Relaxed structures from a DFT study of interstitial H near the interface of amorphous SiO2 on amorphous InGaZnO4 (model 2)

They can include metastable forms and reference structures, such as a clean host or a free molecule. Learned potentials proposed many of the starting structures, and made any amorphous part.

A periodic cell (Ga20HIn20O150Si35Zn20, charge -1), relaxed in r2SCAN:
246
Lattice="11 0 0 0 11 0 0 0 26.7144" pbc="T T T"
O 6.97 1.435 0.014
In 0.025 9 0.011
Zn 8.981 1.08 0.144
In 8.416 5.847 0.084
O 3.502 9.071 0.13
O 7.236 3.964 0.445
Zn 10.602 3.477 0.57
O 6.731 6.975 0.737
O 6.801 9.539 0.921
O 9.751 10.487 0.922
Zn 5.911 0.253 1.017
Ga 2.534 10.544 1.087
Zn 2.667 7.581 1.246
O 9.763 7.697 1.187
Zn 2.161 2.64 1.616
O 9.427 2.33 1.683
O 3.99 6.294 1.69
O 4.225 0.055 1.787
O 1.429 9.198 1.8
O 0.842 4.124 1.969
O 1.581 0.886 2.095
O 9.02 5.306 2.07
In 8.553 9.14 2.192
Zn 10.75 6.426 2.281
Zn 10.541 0.746 2.353
In 7.851 3.461 2.496
In 5.735 6.736 2.605
O 3.501 3.407 2.66
O 1.506 6.841 2.907
O 6.549 1.927 3.136
In 2.899 5.288 3.221
O 7.505 7.67 3.467
Ga 4.528 10.274 3.471
O 8.957 10.782 3.451
Zn 4.704 2.374 3.648
O 6.723 5.082 3.63
Ga 1.593 8.587 3.636
O 3.499 8.783 3.724
In 0.048 3.664 3.845
Ga 8.482 5.973 3.826
O 6.319 10.2 3.839
Ga 7.424 0.653 4.179
Zn 1.848 0.825 4.188
O 0.091 1.649 4.195
O 3.79 0.674 4.418
O 9.058 4.018 4.357
O 4.443 6.325 4.44
O 10.107 6.644 4.368
O 0.856 10.024 4.613
O 1.591 4.639 5.049
Zn 10.061 0.113 5.081
Zn 6.876 8.701 5.156
O 4.495 3.647 5.276
Ga 5.708 5.134 5.306
O 1.764 7.805 5.533
Ga 3.695 7.768 5.484
O 8.436 1.302 5.609
H 5.339 2.231 5.765
O 4.979 9.103 6.019
Ga 2.796 3.582 6.078
In 0.264 6.306 6.108
O 6.634 6.743 6.135
O 8.332 9.545 6.148
O 5.761 1.469 6.234
O 2.334 1.769 6.271
In 8.969 3.257 6.35
In 4.103 0.164 6.514
O 6.935 4.206 6.492
Ga 1.002 9.478 6.464
O 10.856 0.006 6.918
O 9.487 5.301 7.126
O 3.955 6.727 7.059
Zn 8.299 0.358 7.347
O 10.861 3.037 7.31
O 2.569 9.918 7.3
Ga 0.841 1.49 7.402
Ga 7.67 5.784 7.368
Zn 5.556 7.789 7.502
O 10.863 8.284 7.473
Ga 9.039 8.747 7.619
Zn 6.304 2.719 7.651
O 2.995 4.081 7.826
O 8.15 2.213 8.164
O 1.086 6.033 8.194
Ga 2.994 5.909 8.369
O 8.143 7.367 8.421
O 4.389 0.596 8.611
Zn 10.895 4.51 8.599
O 8.45 10.072 8.835
Zn 3.351 2.481 8.876
O 1.643 1.462 9.054
O 7.177 5.187 9.135
O 5.408 8.715 9.11
Ga 0.682 7.775 9.25
In 3.518 9.68 9.17
O 5.432 2.994 9.284
O 2.588 7.707 9.575
Ga 8.665 2.668 9.885
O 4.151 5.702 9.86
Ga 8.707 6.146 9.859
Ga 5.66 4.646 10.055
O 0.571 9.546 10.054
Zn 9.902 10.527 10.073
O 10.027 1.468 10.166
O 9.515 4.372 10.162
O 10.321 7.064 10.253
In 7.043 8.928 10.338
In 5.116 1.224 10.568
Ga 0.752 1.99 10.55
O 3.514 2.536 10.887
O 1.036 3.803 10.913
Ga 3.7 7.078 11.146
O 3.538 10.574 11.091
O 7.462 2.168 11.196
O 7.892 7.094 11.235
O 6.134 10.593 11.399
O 8.771 9.725 11.561
Ga 2.737 3.927 11.697
In 1.6 10.103 11.781
O 5.859 4.725 11.888
Zn 10.595 4.681 11.936
O 5.311 7.83 11.907
O 0.919 1.079 12.134
O 2.974 5.699 12.271
In 9.678 7.937 12.281
O 2.726 8.27 12.313
In 7.718 0.418 12.437
Zn 6.958 3.369 12.724
In 6.709 6.412 12.836
In 4.438 9.611 12.806
O 10.789 6.297 12.894
Zn 1.478 7.046 13.199
O 0.326 9.057 13.355
O 6.205 1.794 13.51
O 2.653 3.421 13.478
O 10.366 3.461 13.646
O 8.104 4.743 13.577
O 2.467 10.493 13.842
O 9.015 0.74 13.912
In 0.994 2.112 13.905
O 8.178 7.604 13.883
In 3.522 5.102 14.271
O 5.584 10.44 14.288
O 5.318 6.249 14.483
Si 1.163 9.859 14.527
Si 9.205 4.099 14.607
Si 5.636 0.969 14.793
O 0.203 0.074 15.055
O 2.206 6.512 15.107
Si 9.563 10.999 15.199
O 4.192 1.555 15.266
Si 8.193 8.13 15.408
O 8.997 9.515 15.404
O 8.32 3.042 15.472
O 4.054 8.253 15.688
O 1.663 2.482 15.764
O 9.889 5.018 15.781
Si 5.333 7.263 15.778
O 1.462 8.924 15.807
O 6.637 8.171 15.884
O 6.628 1.146 16.084
Si 2.543 7.769 16.086
Si 3.194 2.439 16.15
O 3.909 4.011 16.179
Si 8.008 1.864 16.525
O 8.908 7.248 16.541
O 9.226 0.808 16.551
O 5.133 6.244 17.025
Si 9.424 5.839 17.098
Si 4.666 4.763 17.458
O 3.205 1.984 17.692
O 2.552 7.492 17.665
O 5.922 3.897 17.907
O 8.246 5.081 17.91
O 7.985 2.434 18.037
O 10.581 6.158 18.185
O 0.769 0.804 18.39
Si 7.416 3.849 18.534
O 3.628 4.857 18.666
Si 2.032 1.8 18.779
O 1.403 3.214 19.248
Si 2.569 7.934 19.218
O 9.875 9.788 19.228
O 2.991 9.475 19.449
Si 10.86 0.071 19.531
Si 10.861 6.565 19.733
O 1.116 7.574 19.801
O 2.889 1.106 19.974
O 7.405 3.904 20.143
O 3.624 7.063 20.058
Si 3.8 5.471 20.162
O 9.921 1.159 20.305
O 9.676 7.443 20.429
O 0.149 5.174 20.533
Si 2.553 10.626 20.516
Si 9.284 9.012 20.576
O 0.955 10.529 20.61
Si 1.272 4.004 20.658
O 5.28 5.285 20.698
O 7.69 9.076 20.928
O 2.676 4.73 21.048
Si 6.492 4.47 21.359
Si 9.373 0.623 21.744
O 7.749 0.571 21.821
O 0.982 2.861 21.759
O 9.809 10.014 21.799
O 3.186 10.489 21.965
O 5.821 3.249 22.172
Si 7.233 10.046 22.182
O 7.318 5.478 22.275
O 5.645 9.886 22.29
O 10.002 1.552 22.899
Si 4.398 10.618 23.003
Si 0.436 2.275 23.153
O 8.761 7.464 23.328
O 4.879 1.113 23.357
O 9.624 5.061 23.379
Si 8.251 5.928 23.515
Si 5.289 2.652 23.558
O 7.855 9.808 23.669
O 1.352 1.211 23.977
O 3.928 3.375 24.121
O 0.445 3.496 24.19
O 0.962 6.013 24.264
Si 8.86 8.721 24.352
O 3.877 9.93 24.353
Si 10.777 4.922 24.479
O 6.467 2.885 24.655
O 3.235 7.363 24.783
O 10.322 9.173 24.783
O 7.562 5.704 24.925
Si 2.082 6.38 25.375
O 5.58 8.376 25.447
Si 3.994 8.684 25.366
Si 1.188 1.259 25.608
Si 3.46 3.519 25.666
O 8.146 8.288 25.766
O 2.782 4.968 25.886
O 10.223 4.924 26.018
O 10.757 1.803 26.132
O 2.348 2.378 26.178
O 1.544 10.811 26.221
Si 6.379 2.918 26.281
Si 6.734 8.322 26.547
O 4.768 3.144 26.58
O 1.33 7.154 26.575

A periodic cell (Ga20HIn20O150Si35Zn20, charge +1), relaxed in r2SCAN:
246
Lattice="11 0 0 0 11 0 0 0 26.7144" pbc="T T T"
In 8.408 5.788 0.041
In 10.986 9.058 0.078
Zn 9.023 1.171 0.23
O 3.549 9.078 0.164
O 6.945 1.46 0.26
O 7.244 3.955 0.528
Zn 10.767 3.525 0.595
O 6.706 6.872 0.728
Zn 5.827 0.07 0.85
O 6.805 9.451 0.883
O 9.737 10.579 1.027
Ga 2.541 10.533 1.118
Zn 2.652 7.579 1.228
O 9.727 7.863 1.326
Zn 2.382 2.549 1.702
O 3.941 6.252 1.667
O 4.229 0.081 1.802
O 9.54 2.424 1.77
O 1.441 9.189 1.821
O 1.041 4.065 2.02
O 9.076 5.371 2.078
O 1.647 0.863 2.187
In 8.474 9.269 2.285
Zn 10.584 0.752 2.445
Zn 10.692 6.609 2.372
In 7.955 3.517 2.519
In 5.706 6.646 2.566
O 3.609 3.357 2.88
O 1.481 6.844 2.941
In 2.826 5.246 3.161
O 7.438 7.654 3.448
Ga 4.563 10.266 3.457
O 6.747 5.067 3.625
Ga 1.629 8.598 3.642
O 8.936 10.835 3.593
O 3.536 8.766 3.704
O 6.368 10.249 3.725
O 6.707 2.228 3.827
In 0.061 3.64 3.797
Ga 8.475 6.009 3.839
Zn 4.636 2.38 4.111
O 0.157 1.663 4.231
Zn 1.913 0.839 4.303
O 9.135 4.065 4.392
O 4.421 6.261 4.39
O 10.049 6.754 4.427
O 3.873 0.607 4.533
Ga 7.421 0.508 4.644
H 6.906 2.791 4.603
O 0.932 10.03 4.627
O 1.526 4.662 5.075
Zn 6.859 8.621 5.112
Zn 10.151 0.135 5.154
Ga 5.684 5.151 5.329
Ga 3.706 7.707 5.448
O 1.785 7.783 5.542
O 4.502 3.675 5.609
O 8.696 1.342 5.756
O 5.041 8.989 5.947
In 0.217 6.349 6.141
O 6.621 6.694 6.111
O 8.24 9.584 6.078
Ga 2.706 3.654 6.179
O 6.227 0.925 6.287
O 2.329 1.828 6.256
O 7.023 4.159 6.335
In 4.356 0.018 6.549
In 9.098 3.271 6.458
Ga 1.096 9.477 6.472
O 0.003 10.972 6.944
O 3.976 6.653 7.011
O 9.524 5.314 7.072
Zn 6.19 2.679 7.333
Ga 7.722 5.767 7.293
O 2.707 9.867 7.262
Zn 7.93 0.442 7.418
Ga 0.9 1.483 7.436
O 10.841 8.324 7.417
O 10.932 3.046 7.474
Zn 5.56 7.727 7.505
Ga 9.012 8.837 7.549
O 2.761 4.131 7.943
O 8.059 2.323 8.171
O 1.053 6.111 8.183
O 8.173 7.389 8.312
Ga 2.965 5.991 8.375
O 4.426 0.623 8.592
Zn 0.172 4.452 8.811
O 8.387 10.109 8.792
Zn 3.348 2.504 8.87
O 5.384 3.065 9.018
O 7.193 5.214 9.03
O 5.411 8.762 9.035
O 1.69 1.41 9.095
Ga 0.645 7.827 9.218
In 3.522 9.722 9.194
O 2.566 7.742 9.535
O 4.19 5.781 9.797
Ga 8.708 6.17 9.787
Ga 8.615 2.715 9.863
Ga 5.658 4.653 9.918
O 0.513 9.582 10.022
Zn 9.826 10.557 10.051
O 9.97 1.498 10.157
O 9.491 4.396 10.175
O 10.302 7.091 10.213
In 7.001 8.931 10.328
In 5.258 1.34 10.461
Ga 0.705 1.964 10.522
O 1.032 3.814 10.774
O 3.665 2.631 10.852
O 7.353 2.146 11.116
Ga 3.706 7.08 11.136
O 3.488 10.599 11.074
O 7.865 7.102 11.158
O 6.086 10.622 11.316
O 8.713 9.727 11.53
Ga 2.724 3.918 11.652
O 5.913 4.734 11.741
In 1.562 10.106 11.749
Zn 10.552 4.657 11.93
O 5.311 7.876 11.857
O 0.912 1.098 12.108
O 2.989 5.68 12.226
In 9.651 7.935 12.24
O 2.71 8.26 12.27
In 7.612 0.384 12.468
Zn 6.925 3.386 12.682
O 10.787 6.298 12.825
In 6.689 6.404 12.773
In 4.385 9.639 12.78
Zn 1.467 7.042 13.174
O 0.303 9.054 13.294
O 2.553 3.423 13.416
O 6.165 1.84 13.484
O 8.083 4.738 13.526
O 10.337 3.464 13.604
O 9.001 0.735 13.84
O 8.165 7.574 13.818
O 2.443 10.474 13.803
In 0.936 2.092 13.906
O 5.624 10.476 14.185
In 3.454 5.061 14.268
O 5.269 6.207 14.395
Si 1.134 9.843 14.487
Si 9.172 4.1 14.579
Si 5.609 0.992 14.762
O 0.169 0.064 14.996
O 2.163 6.495 15.073
Si 9.524 10.986 15.141
O 4.146 1.52 15.232
Si 8.165 8.105 15.348
O 8.955 9.5 15.315
O 8.296 3.027 15.424
O 4.021 8.228 15.595
O 1.637 2.47 15.742
O 9.854 5.019 15.749
Si 5.293 7.225 15.695
O 6.596 8.136 15.781
O 1.426 8.901 15.756
O 6.597 1.156 16.049
Si 3.162 2.399 16.148
Si 2.518 7.757 16.051
O 3.878 3.971 16.154
O 9.189 0.789 16.492
Si 7.986 1.862 16.496
O 8.872 7.242 16.495
O 5.086 6.213 16.943
Si 9.396 5.839 17.078
Si 4.649 4.737 17.427
O 2.556 7.505 17.629
O 3.172 1.934 17.68
O 5.917 3.883 17.857
O 8.225 5.076 17.894
O 7.983 2.429 18.004
O 10.551 6.168 18.16
O 0.745 0.773 18.417
Si 7.4 3.837 18.515
O 3.632 4.825 18.651
Si 2.019 1.759 18.796
Si 2.575 7.909 19.198
O 1.399 3.178 19.258
O 9.858 9.771 19.271
O 2.986 9.447 19.459
Si 10.851 0.045 19.574
Si 10.85 6.541 19.718
O 1.127 7.523 19.776
O 2.887 1.071 19.983
O 3.649 7.035 20.013
O 7.371 3.871 20.124
Si 3.793 5.443 20.151
O 9.923 1.128 20.37
O 9.685 7.418 20.447
O 0.119 5.138 20.506
Si 2.552 10.591 20.533
Si 9.287 8.982 20.618
O 0.955 10.495 20.639
Si 1.255 3.985 20.655
O 5.25 5.222 20.736
O 2.649 4.732 21.033
O 7.695 9.043 20.983
Si 6.505 4.455 21.366
Si 9.397 0.583 21.813
O 0.985 2.858 21.786
O 7.775 0.533 21.928
O 9.818 9.968 21.857
O 3.182 10.457 21.989
O 7.363 5.501 22.218
Si 7.238 10.007 22.236
O 5.917 3.262 22.282
O 5.647 9.883 22.329
O 10.045 1.512 22.963
Si 4.394 10.618 23.018
Si 0.469 2.263 23.184
O 4.849 1.125 23.362
O 9.625 4.962 23.39
O 8.86 7.39 23.377
Si 8.274 5.872 23.495
Si 5.316 2.636 23.62
O 7.824 9.703 23.731
O 1.394 1.216 24.033
O 3.972 3.394 24.19
O 0.497 3.484 24.234
O 0.928 6.028 24.278
Si 8.879 8.656 24.385
O 3.905 9.948 24.4
Si 10.785 4.894 24.485
O 6.456 2.761 24.786
O 3.198 7.381 24.815
O 7.55 5.609 24.889
O 10.294 9.205 24.864
Si 2.038 6.401 25.393
O 5.58 8.312 25.448
Si 4.002 8.678 25.379
Si 1.214 1.277 25.655
Si 3.46 3.554 25.712
O 8.173 8.127 25.789
O 2.736 4.983 25.914
O 10.24 4.912 26.041
O 10.794 1.841 26.203
O 2.386 2.378 26.253
O 1.534 10.823 26.282
Si 6.346 2.902 26.396
Si 6.743 8.213 26.532
O 1.285 7.174 26.599
O 4.75 3.215 26.682

A periodic cell (Ga20HIn20O150Si35Zn20, charge +1), relaxed in r2SCAN:
246
Lattice="11 0 0 0 11 0 0 0 26.7144" pbc="T T T"
In 8.38 5.812 0.093
In 10.943 9.051 0.075
Zn 9.002 1.198 0.249
O 6.96 1.488 0.186
O 3.498 9.079 0.156
O 7.218 3.981 0.54
Zn 10.726 3.541 0.599
O 6.682 6.916 0.757
Zn 5.831 0.166 0.88
O 6.745 9.493 0.893
O 9.699 10.578 1.012
Ga 2.506 10.543 1.099
Zn 2.616 7.587 1.222
O 9.671 7.843 1.322
Zn 2.344 2.558 1.718
O 3.896 6.258 1.671
O 4.191 0.114 1.76
O 9.543 2.464 1.836
O 1.401 9.2 1.807
O 0.997 4.099 2.023
O 9.005 5.357 2.147
O 1.59 0.868 2.18
In 8.422 9.281 2.27
Zn 10.624 6.625 2.425
Zn 10.542 0.744 2.46
In 7.846 3.48 2.571
In 5.665 6.659 2.578
O 3.51 3.366 2.948
O 1.425 6.874 2.964
In 2.744 5.257 3.15
Ga 4.542 10.345 3.427
O 6.595 2.106 3.482
O 7.394 7.684 3.474
Ga 1.596 8.635 3.627
O 8.908 10.857 3.562
In 10.939 3.619 3.735
O 6.665 5.107 3.732
O 3.488 8.861 3.725
O 6.339 10.257 3.742
Ga 8.396 6.031 3.873
Zn 4.779 2.48 4.041
Zn 1.902 0.865 4.267
O 0.152 1.68 4.302
O 4.327 6.36 4.354
O 3.85 0.691 4.488
Ga 7.354 0.717 4.462
O 9.05 4.035 4.473
O 9.993 6.74 4.461
O 0.885 10.041 4.629
O 1.445 4.631 5.096
Zn 6.846 8.764 5.089
Zn 10.096 0.097 5.151
H 7.317 3.913 5.372
Ga 5.462 5.296 5.409
Ga 3.671 7.795 5.439
O 4.453 3.738 5.606
O 1.766 7.798 5.555
O 8.656 1.343 5.705
O 5.032 9.013 5.978
In 0.231 6.307 6.124
O 8.293 9.549 6.113
O 6.199 0.924 6.232
Ga 2.661 3.632 6.176
O 6.608 6.645 6.163
O 2.398 1.787 6.339
O 7.016 4.087 6.285
In 4.284 0.1 6.499
In 9.258 3.157 6.526
Ga 1.075 9.468 6.468
O 4.012 6.597 6.942
O 10.978 10.96 6.959
O 9.547 5.235 7.055
Zn 7.898 0.334 7.304
Zn 6.231 2.554 7.334
Ga 7.799 5.793 7.284
O 2.691 9.885 7.251
O 10.864 8.302 7.438
Ga 0.96 1.399 7.487
Zn 5.564 7.741 7.489
O 0.034 2.991 7.567
Ga 9.053 8.815 7.585
O 2.754 4.119 7.953
O 8.104 2.261 8.151
O 1.083 6.097 8.168
Ga 3.002 5.986 8.348
O 8.239 7.348 8.328
O 4.47 0.608 8.575
O 8.374 10.085 8.801
Zn 3.378 2.49 8.857
Zn 0.321 4.417 8.868
O 5.414 3.055 8.971
O 7.247 5.149 8.968
O 1.749 1.339 9.146
O 5.421 8.713 9.053
Ga 0.672 7.8 9.215
In 3.555 9.721 9.167
O 2.601 7.728 9.499
O 4.245 5.783 9.757
Ga 8.754 6.109 9.793
Ga 8.642 2.67 9.852
Ga 5.699 4.636 9.878
O 0.507 9.545 10.035
Zn 9.821 10.53 10.055
O 9.998 1.463 10.167
O 9.514 4.347 10.196
O 10.351 7.03 10.22
In 7.019 8.9 10.334
In 5.296 1.321 10.443
Ga 0.729 1.927 10.535
O 3.726 2.635 10.835
O 1.067 3.783 10.773
O 7.368 2.106 11.1
Ga 3.751 7.064 11.111
O 7.897 7.059 11.141
O 3.508 10.577 11.058
O 6.098 10.596 11.312
O 8.722 9.691 11.541
Ga 2.765 3.894 11.649
O 5.97 4.717 11.697
In 1.587 10.083 11.735
Zn 10.565 4.627 11.941
O 5.349 7.857 11.855
O 0.943 1.075 12.123
O 3.041 5.656 12.203
In 9.683 7.902 12.229
O 2.74 8.234 12.243
In 7.61 0.345 12.487
Zn 6.957 3.364 12.658
O 10.822 6.269 12.831
In 6.721 6.378 12.764
In 4.409 9.623 12.768
Zn 1.5 7.025 13.157
O 0.331 9.031 13.281
O 2.575 3.407 13.41
O 6.181 1.841 13.486
O 8.105 4.713 13.522
O 10.357 3.442 13.615
O 9.013 0.72 13.838
O 8.197 7.549 13.808
O 2.472 10.444 13.792
In 0.957 2.076 13.914
O 5.656 10.474 14.164
In 3.476 5.046 14.262
O 5.292 6.189 14.38
Si 1.155 9.824 14.474
Si 9.19 4.082 14.585
Si 5.628 0.985 14.761
O 0.19 0.047 14.983
O 2.187 6.48 15.065
Si 9.544 10.971 15.137
O 4.163 1.499 15.24
Si 8.186 8.088 15.336
O 8.981 9.481 15.306
O 8.314 3.013 15.433
O 4.041 8.213 15.576
O 1.661 2.464 15.742
Si 5.315 7.212 15.677
O 1.443 8.885 15.746
O 9.867 5.007 15.752
O 6.613 8.131 15.751
O 6.616 1.14 16.049
Si 2.54 7.746 16.041
O 3.909 3.959 16.146
Si 3.185 2.391 16.152
O 9.208 0.773 16.49
Si 8.003 1.846 16.503
O 8.869 7.223 16.495
O 5.117 6.202 16.927
Si 9.403 5.826 17.081
Si 4.668 4.733 17.424
O 2.584 7.51 17.622
O 3.184 1.943 17.689
O 5.925 3.876 17.878
O 8.241 5.054 17.9
O 7.989 2.411 18.012
O 10.556 6.169 18.161
O 0.751 0.783 18.408
Si 7.412 3.822 18.53
O 3.63 4.842 18.628
Si 2.021 1.77 18.797
Si 2.584 7.922 19.19
O 1.397 3.187 19.262
O 9.851 9.785 19.259
O 2.998 9.459 19.455
Si 10.852 0.053 19.562
Si 10.856 6.558 19.715
O 1.129 7.545 19.755
O 2.882 1.082 19.988
O 3.647 7.043 20.012
O 7.386 3.864 20.14
Si 3.799 5.45 20.132
O 9.932 1.144 20.356
O 9.69 7.435 20.441
O 0.135 5.162 20.51
Si 2.552 10.598 20.53
Si 9.283 8.997 20.608
O 0.954 10.492 20.623
Si 1.262 3.999 20.658
O 5.267 5.232 20.688
O 2.666 4.733 21.023
O 7.69 9.056 20.973
Si 6.49 4.451 21.364
Si 9.389 0.601 21.794
O 0.982 2.886 21.798
O 9.813 9.988 21.843
O 7.766 0.552 21.893
O 3.172 10.473 21.99
Si 7.228 10.028 22.219
O 5.852 3.261 22.251
O 7.314 5.488 22.257
O 5.636 9.902 22.316
O 10.026 1.532 22.947
Si 4.385 10.628 23.02
Si 0.444 2.287 23.187
O 4.843 1.129 23.386
O 9.579 4.985 23.413
O 8.794 7.41 23.382
Si 8.226 5.888 23.526
Si 5.281 2.654 23.614
O 7.815 9.744 23.717
O 1.364 1.241 24.042
O 3.929 3.394 24.189
O 0.447 3.498 24.247
O 0.893 6.034 24.282
Si 8.84 8.678 24.387
O 3.886 9.948 24.392
Si 10.742 4.912 24.502
O 6.433 2.836 24.759
O 3.162 7.387 24.808
O 7.522 5.648 24.934
O 10.273 9.193 24.855
Si 2.007 6.406 25.393
Si 3.966 8.682 25.377
O 5.541 8.308 25.458
Si 1.181 1.296 25.663
Si 3.435 3.56 25.716
O 8.13 8.189 25.8
O 2.711 4.99 25.914
O 10.203 4.936 26.06
O 10.762 1.859 26.218
O 2.356 2.392 26.268
O 1.496 10.836 26.273
Si 6.339 2.942 26.376
Si 6.701 8.251 26.545
O 1.251 7.176 26.6
O 4.735 3.22 26.675

A periodic cell (Ga20HIn20O150Si35Zn20, charge +1), relaxed in r2SCAN:
246
Lattice="11 0 0 0 11 0 0 0 26.7144" pbc="T T T"
In 8.392 5.804 0.064
In 10.997 9.046 0.061
Zn 9.023 1.166 0.23
O 6.99 1.458 0.154
O 3.535 9.085 0.163
O 7.251 3.957 0.513
Zn 10.7 3.535 0.57
O 6.7 6.913 0.738
Zn 5.885 0.168 0.946
O 6.789 9.485 0.916
O 9.742 10.559 0.998
Ga 2.549 10.541 1.114
Zn 2.657 7.59 1.228
O 9.733 7.824 1.295
Zn 2.274 2.577 1.635
O 3.941 6.263 1.687
O 4.242 0.077 1.823
O 9.556 2.438 1.813
O 1.448 9.194 1.825
O 0.985 4.115 1.982
O 9.058 5.344 2.092
O 1.626 0.867 2.17
Zn 10.694 6.562 2.345
In 8.489 9.234 2.256
Zn 10.572 0.718 2.438
In 7.873 3.465 2.55
In 5.702 6.675 2.578
O 3.494 3.344 2.845
O 1.467 6.845 2.939
In 2.796 5.247 3.147
O 6.604 2.001 3.323
O 7.445 7.654 3.45
Ga 4.563 10.238 3.478
O 8.936 10.82 3.541
O 6.732 5.077 3.631
Ga 1.626 8.588 3.643
Zn 4.748 2.265 3.686
In 10.971 3.587 3.705
O 3.541 8.73 3.711
Ga 8.474 6.005 3.831
O 6.36 10.21 3.798
Zn 1.902 0.826 4.27
O 0.141 1.641 4.252
Ga 7.38 0.687 4.396
O 9.094 4.074 4.405
O 4.407 6.213 4.424
O 10.044 6.749 4.431
O 3.859 0.62 4.491
O 0.918 10.011 4.626
O 1.467 4.632 5.023
Zn 10.082 0.091 5.149
Zn 6.89 8.686 5.117
Ga 5.747 5.178 5.309
O 4.42 3.625 5.423
Ga 3.71 7.697 5.464
O 1.786 7.763 5.549
O 8.608 1.347 5.653
H 4.867 2.979 5.996
O 5.029 9.005 5.965
Ga 2.524 3.59 6.141
In 0.205 6.33 6.128
O 6.669 6.723 6.105
O 8.301 9.567 6.12
O 6.138 1.05 6.304
O 2.324 1.761 6.271
In 9.064 3.25 6.405
O 6.907 4.177 6.448
In 4.311 0.058 6.53
Ga 1.081 9.461 6.467
O 10.951 10.944 6.936
O 4.005 6.66 7.03
O 9.5 5.278 7.113
Zn 7.879 0.342 7.271
Ga 7.694 5.762 7.34
O 2.68 9.881 7.262
Ga 0.859 1.442 7.436
O 10.97 3.056 7.36
O 10.86 8.289 7.44
Zn 6.337 2.604 7.535
Zn 5.581 7.753 7.494
Ga 9.038 8.812 7.597
O 2.902 4.091 7.843
O 8.172 2.264 8.159
O 1.071 6.045 8.158
Ga 2.981 5.942 8.353
O 8.173 7.376 8.354
O 4.403 0.614 8.608
Zn 0.02 4.468 8.735
O 8.373 10.11 8.793
Zn 3.352 2.474 8.855
O 1.667 1.419 9.082
O 5.419 3.018 9.127
O 7.177 5.213 9.085
O 5.411 8.742 9.055
Ga 0.662 7.799 9.227
In 3.522 9.702 9.182
O 2.57 7.718 9.521
O 4.151 5.723 9.818
Ga 8.702 6.162 9.821
Ga 8.636 2.677 9.883
Ga 5.651 4.638 9.973
O 0.52 9.564 10.024
Zn 9.836 10.554 10.032
O 10.005 1.486 10.171
O 9.493 4.378 10.164
O 10.318 7.059 10.216
In 7.016 8.935 10.326
In 5.18 1.287 10.531
Ga 0.733 1.979 10.54
O 3.596 2.604 10.848
O 1.03 3.822 10.8
O 7.38 2.139 11.138
Ga 3.697 7.067 11.132
O 3.505 10.589 11.074
O 7.874 7.107 11.185
O 6.097 10.602 11.346
O 8.732 9.727 11.525
Ga 2.718 3.929 11.664
In 1.567 10.107 11.75
O 5.888 4.726 11.794
Zn 10.575 4.666 11.93
O 5.3 7.852 11.864
O 0.935 1.097 12.119
O 2.979 5.688 12.245
In 9.655 7.941 12.258
O 2.7 8.261 12.256
In 7.638 0.387 12.462
Zn 6.939 3.376 12.699
O 10.784 6.303 12.839
In 6.691 6.405 12.794
In 4.387 9.613 12.797
Zn 1.47 7.042 13.184
O 0.305 9.06 13.3
O 2.578 3.422 13.429
O 6.155 1.821 13.473
O 8.094 4.743 13.521
O 10.348 3.471 13.61
O 9.015 0.745 13.844
O 8.163 7.588 13.833
O 2.454 10.463 13.804
In 0.949 2.102 13.912
O 5.608 10.463 14.207
In 3.47 5.067 14.278
O 5.279 6.217 14.417
Si 1.14 9.846 14.491
Si 9.182 4.109 14.579
Si 5.607 0.984 14.765
O 0.181 0.07 15.001
O 2.172 6.501 15.078
Si 9.536 10.999 15.147
O 4.151 1.527 15.242
O 8.957 9.517 15.324
O 8.295 3.038 15.418
Si 8.169 8.121 15.362
O 4.025 8.236 15.605
O 1.643 2.478 15.749
Si 5.3 7.237 15.716
O 9.858 5.027 15.751
O 6.603 8.147 15.806
O 1.427 8.904 15.762
O 6.607 1.159 16.043
Si 2.522 7.763 16.057
Si 3.168 2.41 16.155
O 3.885 3.982 16.161
O 9.201 0.809 16.494
Si 7.99 1.873 16.493
O 8.887 7.256 16.501
O 5.09 6.224 16.962
Si 9.399 5.849 17.08
Si 4.647 4.748 17.439
O 2.559 7.513 17.635
O 3.175 1.952 17.689
O 5.911 3.891 17.875
O 8.218 5.089 17.884
O 7.982 2.443 18.001
O 10.551 6.169 18.168
O 0.747 0.788 18.414
Si 7.401 3.851 18.516
O 3.621 4.841 18.653
Si 2.017 1.776 18.799
Si 2.571 7.926 19.203
O 1.395 3.193 19.264
O 9.855 9.785 19.264
O 2.987 9.464 19.458
Si 10.85 0.058 19.568
Si 10.849 6.558 19.722
O 1.118 7.548 19.773
O 2.882 1.089 19.988
O 3.636 7.05 20.025
O 7.385 3.893 20.125
Si 3.791 5.458 20.152
O 9.923 1.146 20.359
O 9.679 7.434 20.445
O 0.127 5.16 20.515
Si 2.55 10.607 20.533
Si 9.281 8.998 20.612
O 0.952 10.507 20.634
Si 1.257 4.001 20.661
O 5.259 5.248 20.713
O 2.656 4.739 21.04
O 7.689 9.057 20.978
Si 6.499 4.467 21.358
Si 9.385 0.602 21.798
O 0.978 2.879 21.793
O 9.811 9.989 21.846
O 7.762 0.552 21.901
O 3.181 10.476 21.987
O 5.879 3.262 22.237
O 7.34 5.499 22.242
Si 7.233 10.026 22.229
O 5.643 9.888 22.331
O 10.025 1.53 22.953
Si 4.391 10.627 23.019
Si 0.448 2.278 23.183
O 4.856 1.129 23.372
O 9.618 5.006 23.391
O 8.818 7.422 23.374
Si 8.256 5.898 23.506
Si 5.309 2.65 23.595
O 7.831 9.748 23.724
O 1.373 1.226 24.027
O 3.962 3.399 24.173
O 0.461 3.491 24.241
O 0.944 6.024 24.279
Si 8.866 8.686 24.385
O 3.884 9.953 24.392
Si 10.776 4.916 24.485
O 6.465 2.823 24.736
O 3.211 7.382 24.821
O 10.301 9.199 24.849
O 7.544 5.646 24.908
Si 2.054 6.397 25.395
Si 3.997 8.693 25.38
O 5.579 8.348 25.455
Si 1.204 1.278 25.648
Si 3.471 3.549 25.702
O 8.161 8.19 25.799
O 2.758 4.982 25.919
O 10.225 4.944 26.038
O 10.786 1.84 26.207
O 2.378 2.386 26.238
O 1.536 10.829 26.276
Si 6.373 2.915 26.351
Si 6.734 8.261 26.546
O 1.295 7.168 26.6
O 4.768 3.187 26.657
